Relaxed point defects in W5Mo3Na16O32 (P-43m)

Each is one defect in a periodic cell, named by the atoms that it adds and removes. Nearby atoms may have rearranged, and its site needn't be the most stable one. Unless it was free, the lattice is the bulk crystal's, which may come from another functional.

One interstitial H atom (HMo3Na16O32W5, net moment 1 μB), relaxed in r2SCAN with the lattice free:
57
Lattice="9.0823 -0.03 -0.0078 -0.0299 9.1431 -0.0551 -0.0077 -0.0556 9.0774" pbc="T T T"
Mo 4.544 4.562 -0.007
O 8.06 0.998 1.002
O 5.567 3.53 1.005
O 3.529 5.593 1.016
O 1.016 8.107 0.97
Na 5.68 1.12 1.098
Na 7.95 3.382 1.107
Na 1.142 5.716 1.118
Na 3.42 8.015 1.136
O 3.291 1.267 1.215
O 1.234 3.333 1.214
O 7.835 5.769 1.222
O 5.809 7.854 1.184
W 2.262 2.297 2.246
W 6.825 6.836 2.232
O 7.877 7.875 3.221
O 1.228 1.268 3.271
O 3.291 3.33 3.277
O 5.793 5.86 3.34
O 5.594 1.13 3.416
Na 7.945 1.112 3.373
Na 5.667 3.452 3.357
Na 3.392 5.738 3.402
Na 1.194 8.021 3.37
O 8.038 3.508 3.487
O 1.002 5.586 3.513
O 3.54 8.099 3.493
Mo 4.51 0.22 4.489
Mo 9.061 4.524 4.518
H 5.408 7.198 4.631
O 5.537 7.902 5.297
O 0.987 3.517 5.549
O 3.397 1.082 5.58
Na 3.348 3.402 5.649
O 8.025 5.534 5.551
Na 7.958 7.906 5.6
Na 1.106 1.098 5.663
O 5.754 3.167 5.749
O 1.245 7.821 5.747
O 7.84 1.134 5.757
Na 5.698 5.422 5.784
O 3.33 5.753 5.766
W 6.801 2.157 6.783
W 2.289 6.802 6.771
O 5.78 1.115 7.811
O 7.814 3.216 7.802
O 1.261 5.774 7.809
O 3.312 7.841 7.8
Na 3.389 1.08 7.927
Na 1.128 3.371 7.927
Na 7.971 5.633 7.93
Na 5.656 7.896 7.855
O 1.019 0.975 8.039
O 3.516 3.489 8.039
O 8.027 8.01 7.979
O 5.576 5.526 8.054
W -0.026 9.077 9.016
